Relaxed crystal structures

Cs3VCl6 (P21/c), relaxed in PBE:
{"group": "P2_1/n", "cell": {"a": 7.918, "b": 8.088, "c": 11.27, "beta": 89.04}, "sites": [["V", "2a", 0, 0, 0], ["Cs", "2d", 0, 0, 0.5], ["Cs", "4e", 0.5158, 0.9465, 0.2532], ["Cl", "4e", 0.0791, 0.0211, 0.2049], ["Cl", "4e", 0.7551, 0.1693, 0.0406], ["Cl", "4e", 0.1634, 0.2453, 0.9549]]}

Cs2CaVCl6 (Fm-3m), relaxed in PBE:
{"group": "Fm-3m", "cell": {"a": 10.516}, "sites": [["V", "4a", 0, 0, 0], ["Ca", "4b", 0.5, 0.5, 0.5], ["Cs", "8c", 0.25, 0.25, 0.25], ["Cl", "24e", 0.2391, 0, 0]]}

K2CaVCl6 (P21/c), relaxed in PBE:
{"group": "P2_1/n", "cell": {"a": 7.156, "b": 7.321, "c": 10.211, "beta": 89.56}, "sites": [["V", "2a", 0, 0, 0], ["Ca", "2d", 0, 0, 0.5], ["K", "4e", 0.5159, 0.9447, 0.252], ["Cl", "4e", 0.0794, 0.0156, 0.2381], ["Cl", "4e", 0.7187, 0.1977, 0.0404], ["Cl", "4e", 0.1951, 0.2801, 0.9584]]}

Ca2VCl6 (R-3), relaxed in PBE:
{"group": "R-3", "cell": {"a": 6.815, "c": 20.109}, "sites": [["V", "3a", 0, 0, 0], ["Ca", "6c", 0, 0, 0.3321], ["Cl", "18f", 0.3052, -0.0026, 0.0698]]}

Na3VCl6 (P-31c), relaxed in PBE:
{"group": "P-31c", "cell": {"a": 6.917, "c": 12.292}, "sites": [["V", "2c", "1/3", "2/3", 0.25], ["Na", "2a", 0, 0, 0.25], ["Na", "4f", "1/3", "2/3", 0.5405], ["Cl", "12i", 0.3232, 0.3802, 0.3651]]}

Ca2VBr2Cl4 (C2/m), relaxed in PBE:
{"group": "C2/m", "cell": {"a": 6.946, "b": 11.901, "c": 7.363, "beta": 106.56}, "sites": [["V", "2a", 0, 0, 0], ["Ca", "4g", 0, 0.3302, 0], ["Br", "4i", 0.7619, 0, 0.2279], ["Cl", "8j", 0.2158, 0.152, 0.1942]]}

CaBr2 (P42/mnm), no spin, relaxed in PBE:
{"group": "P4_2/mnm", "cell": {"a": 6.867, "c": 4.398}, "sites": [["Ca", "2a", 0, 0, 0], ["Br", "4f", 0.3029, 0.3029, 0]]}

Ca2VBr3Cl3 (P2/m), relaxed in PBE:
{"group": "P2/m", "cell": {"a": 6.951, "b": 12.057, "c": 7.329, "beta": 106.62}, "sites": [["V", "1a", 0, 0, 0], ["V", "1e", 0.5, 0.5, 0], ["Ca", "2i", 0, 0.3319, 0], ["Ca", "2j", 0.5, 0.8351, 0], ["Br", "2m", 0.764, 0, 0.2303], ["Br", "4o", 0.7187, 0.6546, 0.2277], ["Cl", "2n", 0.2491, 0.5, 0.1887], ["Cl", "4o", 0.2139, 0.1524, 0.1922]]}

Cd2VCl6 (R-3), relaxed in PBE:
{"group": "R-3", "cell": {"a": 6.651, "c": 20.077}, "sites": [["V", "3a", 0, 0, 0], ["Cd", "6c", 0, 0, 0.3331], ["Cl", "18f", 0.3097, -0.0004, 0.0688]]}
